Relaxed structures: P4/nmm NaMgAs(001) on P4/nmm ThOS(001)

4 cells of NaMgAs(001) on 5 of ThOS(001), with [010] along [120]; the film is strained by +1.6% and +1.6% in the plane and −0.7% along its normal. The learned potential PET-MAD placed the film on the substrate, for up to three pairs of terminations. DFT then relaxed up to 6 Å on each side of the interface, with the rest of the substrate held and the rest of the film rigid, and the same atoms of each slab alone.

The interface (24 As, 24 Mg, 24 Na, 40 O, 40 S and 40 Th atoms), relaxed in r2SCAN+rVV10:
192
Lattice="3.9669 7.9338 0 -7.9338 3.9669 0 0 0 60.48" pbc="T T F"
S -5.957 3.97 6.71
S -1.99 3.97 6.71
S 1.977 3.97 6.71
S -1.99 7.937 6.71
S 1.977 7.937 6.71
Th -0.001 1.981 7.839
Th -3.968 5.948 7.839
Th -0.001 5.948 7.839
Th -3.968 9.915 7.839
Th -0.001 9.915 7.839
O -1.981 1.984 9.171
O -7.931 3.967 9.169
O -3.965 3.967 9.169
O 0.002 3.967 9.169
O -5.948 5.951 9.171
O -1.981 5.951 9.171
O 1.986 5.951 9.171
O -3.965 7.934 9.169
O 0.002 7.934 9.169
O -1.981 9.918 9.171
Th -5.95 3.969 10.511
Th -1.983 3.969 10.511
Th 1.984 3.969 10.511
Th -1.983 7.935 10.511
Th 1.984 7.935 10.511
S -3.967 1.983 11.597
S 0 1.983 11.597
S -3.967 5.95 11.597
S 0 5.95 11.597
S -3.967 9.917 11.597
S -5.95 3.967 13.474
S -1.983 3.967 13.474
S 1.983 3.967 13.474
S -1.983 7.934 13.474
S 1.983 7.934 13.474
Th -3.967 1.983 14.561
Th 0 1.983 14.561
Th -3.967 5.95 14.561
Th 0 5.95 14.561
Th -3.967 9.917 14.561
O 0 0 15.912
O -1.983 1.983 15.912
O -3.967 3.967 15.912
O 0 3.967 15.912
O -5.95 5.95 15.912
O -1.983 5.95 15.912
O 1.983 5.95 15.912
O -3.967 7.934 15.912
O 0 7.934 15.912
O -1.983 9.917 15.912
Th -5.95 3.967 17.263
Th -1.983 3.967 17.263
Th 1.983 3.967 17.263
Th -1.983 7.934 17.263
Th 1.983 7.934 17.263
S -3.967 1.983 18.35
S 0 1.983 18.35
S -3.967 5.95 18.35
S 0 5.95 18.35
S -3.967 9.917 18.35
S -5.95 3.967 20.227
S -1.983 3.967 20.227
S 1.983 3.967 20.227
S -1.983 7.934 20.227
S 1.983 7.934 20.227
Th -3.967 1.983 21.314
Th 0 1.983 21.314
Th -3.967 5.95 21.314
Th 0 5.95 21.314
Th -3.967 9.917 21.314
O 0 0 22.665
O -1.983 1.983 22.665
O -3.967 3.967 22.665
O 0 3.967 22.665
O -5.95 5.95 22.665
O -1.983 5.95 22.665
O 1.983 5.95 22.665
O -3.967 7.934 22.665
O 0 7.934 22.665
O -1.983 9.917 22.665
Th -5.95 3.967 24.016
Th -1.983 3.967 24.016
Th 1.983 3.967 24.016
Th -1.983 7.934 24.016
Th 1.983 7.934 24.016
S -3.967 1.983 25.103
S 0 1.983 25.103
S -3.967 5.95 25.103
S 0 5.95 25.103
S -3.967 9.917 25.103
S -5.95 3.967 26.98
S -1.983 3.967 26.98
S 1.983 3.967 26.98
S -1.983 7.934 26.98
S 1.983 7.934 26.98
Th -0.004 1.98 28.036
Th -3.967 5.951 28.025
Th 0.005 5.955 28.036
Th -3.971 9.922 28.037
Th 0.005 9.913 28.036
O -1.971 1.981 29.424
O -3.962 3.962 29.398
O 0.001 3.968 29.43
O -5.955 5.947 29.398
O -1.978 5.955 29.399
O 1.973 5.953 29.425
O -3.97 7.939 29.399
O 0.004 7.945 29.424
O -1.982 9.917 29.43
O -3.969 11.89 29.425
Th -5.939 3.974 30.722
Th -1.99 3.978 30.72
Th -5.943 7.923 30.723
Th -1.994 7.927 30.722
Th 1.984 7.934 30.762
S -3.923 2.029 31.95
S -3.968 5.949 31.89
S -0.044 5.993 31.949
S -4.004 9.871 31.95
S 0.046 1.945 31.95
Na -3.183 2.773 34.68
Na -7.121 5.224 34.684
Na -0.742 6.726 34.686
Na -4.684 9.143 34.691
As 0.041 3.993 35.833
As -3.927 5.979 35.836
As 2.02 7.959 35.796
As -1.946 9.944 35.833
Mg -0.971 2.019 37.347
Mg -4.933 4.003 37.332
Mg -1.954 4.972 37.332
Mg 1.048 5.968 37.348
Mg -5.902 6.981 37.336
Mg -2.923 7.951 37.336
Mg 0.029 8.935 37.348
Mg -3.92 10.952 37.346
As -2.95 2.994 38.873
As -6.912 4.998 38.873
As -0.944 6.955 38.874
As -4.906 8.961 38.874
Na 0.041 3.994 39.899
Na -3.926 5.977 39.899
Na 2.024 7.96 39.899
Na -1.943 9.944 39.899
Na -2.935 3.003 41.794
Na -6.902 4.987 41.794
Na -0.952 6.97 41.794
Na -4.918 8.953 41.794
As 0.041 3.994 42.846
As -3.926 5.978 42.846
As 2.025 7.961 42.846
As -1.942 9.944 42.846
Mg -0.952 2.011 44.364
Mg -4.919 3.995 44.364
Mg -1.943 4.986 44.365
Mg 1.031 5.978 44.364
Mg -5.91 6.97 44.365
Mg -2.936 7.962 44.364
Mg 0.04 8.953 44.365
Mg -3.927 10.936 44.365
As -2.935 3.002 45.881
As -6.902 4.985 45.881
As -0.952 6.969 45.881
As -4.919 8.952 45.881
Na 0.041 3.994 46.934
Na -3.926 5.977 46.934
Na 2.024 7.96 46.934
Na -1.943 9.944 46.934
Na -2.935 3.003 48.828
Na -6.902 4.987 48.828
Na -0.952 6.97 48.828
Na -4.918 8.953 48.828
As 0.032 3.996 49.847
As -3.935 5.979 49.847
As 2.015 7.963 49.847
As -1.952 9.946 49.847
Mg -0.967 2.009 51.345
Mg -4.934 3.993 51.345
Mg -1.955 4.987 51.345
Mg 1.017 5.976 51.345
Mg -5.922 6.97 51.345
Mg -2.95 7.96 51.345
Mg 0.028 8.954 51.345
Mg -3.939 10.937 51.345
As -2.949 3.003 52.869
As -6.915 4.986 52.869
As -0.965 6.97 52.869
As -4.932 8.953 52.869
Na 0.029 3.996 53.782
Na -3.937 5.98 53.782
Na 2.013 7.963 53.782
Na -1.954 9.947 53.782

The strained slab of P4/nmm NaMgAs(001) alone (24 As, 24 Mg and 24 Na atoms), relaxed in r2SCAN+rVV10:
72
Lattice="3.9669 7.9338 0 -7.9338 3.9669 0 0 0 32" pbc="T T F"
Na -2.922 3.017 6.516
Na -6.895 4.98 6.518
Na -0.939 6.973 6.516
Na -4.909 8.955 6.517
As 0.05 3.998 7.44
As -3.916 5.98 7.44
As 2.035 7.964 7.44
As -1.933 9.948 7.44
Mg -0.941 2.014 8.986
Mg -4.908 3.997 8.986
Mg -1.932 4.989 8.987
Mg 1.042 5.981 8.986
Mg -5.9 6.972 8.985
Mg -2.924 7.964 8.986
Mg 0.051 8.956 8.985
Mg -3.916 10.938 8.987
As -2.924 3.005 10.497
As -6.892 4.989 10.497
As -0.941 6.973 10.497
As -4.908 8.955 10.497
Na 0.054 3.995 11.538
Na -3.913 5.978 11.538
Na 2.037 7.962 11.538
Na -1.929 9.945 11.538
Na -2.922 3.005 13.432
Na -6.889 4.988 13.432
Na -0.938 6.972 13.432
Na -4.905 8.955 13.432
As 0.054 3.996 14.484
As -3.912 5.979 14.484
As 2.038 7.962 14.484
As -1.929 9.946 14.484
Mg -0.939 2.013 16.002
Mg -4.906 3.996 16.002
Mg -1.93 4.988 16.003
Mg 1.045 5.98 16.002
Mg -5.897 6.971 16.003
Mg -2.922 7.963 16.002
Mg 0.053 8.954 16.003
Mg -3.914 10.938 16.003
As -2.922 3.003 17.52
As -6.889 4.987 17.52
As -0.939 6.97 17.52
As -4.906 8.954 17.52
Na 0.054 3.995 18.572
Na -3.913 5.978 18.572
Na 2.037 7.962 18.572
Na -1.929 9.945 18.572
Na -2.922 3.005 20.466
Na -6.889 4.988 20.466
Na -0.938 6.972 20.466
Na -4.905 8.955 20.466
As 0.045 3.997 21.486
As -3.922 5.981 21.486
As 2.028 7.964 21.486
As -1.938 9.948 21.486
Mg -0.954 2.011 22.983
Mg -4.921 3.994 22.983
Mg -1.942 4.988 22.983
Mg 1.03 5.978 22.983
Mg -5.909 6.972 22.983
Mg -2.937 7.961 22.983
Mg 0.041 8.955 22.983
Mg -3.926 10.939 22.983
As -2.935 3.004 24.508
As -6.902 4.988 24.508
As -0.952 6.971 24.508
As -4.919 8.955 24.508
Na 0.043 3.998 25.421
Na -3.924 5.981 25.421
Na 2.026 7.965 25.421
Na -1.941 9.948 25.421
